Relaxed structures: Ccce AuSn4(010) on Fm-3m Cu(111)

2 cells of AuSn4(010) on 15 of Cu(111), with [10-1] along [3-41]; the film is strained by +0.4% and −3.2% in the plane and +1.8% along its normal. The learned potential PET-MAD placed the film on the substrate, for up to three pairs of terminations. DFT then relaxed up to 6 Å on each side of the interface, with the rest of the substrate held and the rest of the film rigid, and the same atoms of each slab alone.

The interface (8 Au, 90 Cu and 32 Sn atoms), relaxed in r2SCAN+rVV10:
130
Lattice="-2.5239 8.7432 0 -8.8338 -2.1858 0 0 0 35.84" pbc="T T F"
Cu -7.571 -1.462 6.893
Cu -8.833 0.724 6.893
Cu -6.309 0.724 6.893
Cu -3.785 0.724 6.893
Cu -1.261 0.724 6.893
Cu -10.095 2.909 6.893
Cu -7.571 2.909 6.893
Cu -5.047 2.909 6.893
Cu -2.523 2.909 6.893
Cu -8.833 5.095 6.893
Cu -6.309 5.095 6.893
Cu -3.785 5.095 6.893
Cu -7.571 7.281 6.893
Cu -5.047 7.281 6.893
Cu -2.523 7.281 6.893
Cu -8.834 -0.734 8.921
Cu -6.31 -0.734 8.921
Cu -3.786 -0.734 8.921
Cu -7.572 1.452 8.921
Cu -5.048 1.452 8.921
Cu -2.524 1.452 8.921
Cu -8.834 3.638 8.921
Cu -6.31 3.638 8.921
Cu -3.786 3.638 8.921
Cu -1.262 3.638 8.921
Cu -10.096 5.823 8.921
Cu -7.572 5.824 8.921
Cu -5.048 5.824 8.921
Cu -2.524 5.824 8.921
Cu -3.786 8.009 8.921
Cu -8.829 -2.184 10.953
Cu -7.567 0.002 10.953
Cu -5.043 0.002 10.953
Cu -2.519 0.002 10.953
Cu -8.829 2.188 10.953
Cu -6.305 2.188 10.953
Cu -3.781 2.188 10.953
Cu -1.257 2.188 10.953
Cu -10.091 4.374 10.953
Cu -7.567 4.374 10.953
Cu -5.043 4.374 10.953
Cu -2.519 4.374 10.953
Cu -8.829 6.559 10.953
Cu -6.305 6.559 10.953
Cu -3.781 6.559 10.953
Cu -7.563 -1.462 12.999
Cu -8.821 0.729 13.018
Cu -6.299 0.732 13.005
Cu -3.776 0.732 13.001
Cu -1.254 0.735 12.999
Cu -10.071 2.904 13.012
Cu -7.56 2.911 13.025
Cu -5.033 2.917 13.018
Cu -2.51 2.921 13.021
Cu -8.827 5.087 13.004
Cu -6.302 5.087 12.986
Cu -3.769 5.089 12.997
Cu -7.562 7.28 13.003
Cu -5.043 7.285 12.99
Cu -2.514 7.277 12.991
Cu -6.292 -0.728 15.035
Cu -3.77 -0.723 15.034
Cu -10.091 5.813 15.034
Cu -7.557 5.798 15.021
Cu -5.037 5.802 14.997
Cu -2.492 5.8 15.026
Cu -3.77 8.02 15.016
Cu -8.81 -0.742 15.058
Cu -7.553 1.45 15.084
Cu -5.036 1.455 15.058
Cu -2.509 1.456 15.051
Cu -8.806 3.623 15.091
Cu -6.287 3.645 15.081
Cu -3.77 3.641 15.096
Cu -1.237 3.636 15.089
Cu -8.782 6.54 17.009
Cu -3.79 6.541 16.953
Cu -6.277 6.556 16.996
Cu -7.549 -0.03 17.139
Cu -5.03 -0.012 17.118
Cu -2.475 -0.018 17.1
Cu -1.237 2.146 17.096
Cu -6.292 2.204 17.112
Cu -3.768 2.169 17.112
Cu -10.103 4.362 17.083
Cu -11.332 6.522 17.12
Cu -8.817 2.158 17.186
Cu -7.561 4.371 17.169
Cu -5.043 4.387 17.177
Cu -2.503 4.364 17.175
Sn -3.665 0.543 19.438
Sn -3.298 6.391 19.444
Sn -9.654 6.807 19.422
Sn -6.557 0.939 19.465
Sn -3.771 3.506 19.491
Sn -9.18 3.819 19.501
Sn -6.659 6.336 19.536
Au -0.99 0.345 19.644
Sn -9.655 0.892 19.553
Au -6.484 3.639 19.627
Sn -6.268 -1.135 22.492
Sn -0.524 0.297 22.462
Sn -3.87 1.083 22.538
Sn -8.664 1.337 22.541
Sn -6.178 3.584 22.457
Sn -3.11 4.332 22.518
Sn -5.523 6.787 22.5
Sn -9.543 4.353 22.561
Au -6.255 1.231 24.208
Au -1.839 2.326 24.18
Au -7.518 5.605 24.18
Au -3.1 6.695 24.208
Sn -4.232 2.512 25.749
Sn -9.911 5.791 25.749
Sn -4.886 -0.747 25.793
Sn -1.942 -0.058 25.79
Sn -8.276 -0.038 25.752
Sn -7.621 3.22 25.79
Sn -1.731 4.718 25.793
Sn -5.121 5.427 25.752
Sn -5.927 -0.907 28.588
Sn -0.921 0.076 28.589
Sn -4.084 2.064 28.645
Sn -6.6 3.354 28.589
Sn -2.772 4.557 28.588
Sn -9.763 5.343 28.645
Sn -8.441 0.382 28.651
Sn -5.286 5.846 28.651
Au -3.424 -0.416 29.155
Au -9.103 2.863 29.155

The strained slab of Ccce AuSn4(010) alone (8 Au and 32 Sn atoms), relaxed in r2SCAN+rVV10:
40
Lattice="-2.5239 8.7432 0 -8.8338 -2.1858 0 0 0 23.04" pbc="T T F"
Au -7.816 -1.587 6.577
Au -4.661 3.878 6.577
Sn -8.57 0.878 7.026
Sn -3.908 1.413 7.024
Sn -9.587 4.692 7.024
Sn -5.415 6.343 7.026
Sn -5.335 -0.994 7.162
Sn -1.464 0.006 7.161
Sn -7.142 3.285 7.161
Sn -2.18 4.471 7.162
Sn -6.348 -1.239 9.983
Sn -0.451 0.259 9.982
Sn -3.837 0.956 9.965
Sn -8.64 1.343 9.965
Sn -6.13 3.537 9.982
Sn -9.515 4.235 9.965
Sn -3.193 4.225 9.983
Sn -5.485 6.807 9.965
Au -6.238 1.148 11.537
Au -1.822 2.243 11.509
Au -7.501 5.522 11.509
Au -3.083 6.612 11.537
Sn -4.869 -0.829 13.122
Sn -8.258 -0.12 13.08
Sn -1.925 -0.141 13.119
Sn -4.215 2.43 13.078
Sn -7.603 3.138 13.119
Sn -1.714 4.635 13.122
Sn -5.103 5.344 13.08
Sn -9.894 5.708 13.078
Sn -5.91 -0.99 15.917
Sn -0.904 -0.007 15.918
Sn -6.583 3.272 15.918
Sn -2.755 4.475 15.917
Sn -8.424 0.299 15.98
Sn -4.066 1.982 15.974
Sn -9.745 5.261 15.974
Sn -5.269 5.764 15.98
Au -3.407 -0.498 16.484
Au -9.085 2.78 16.484
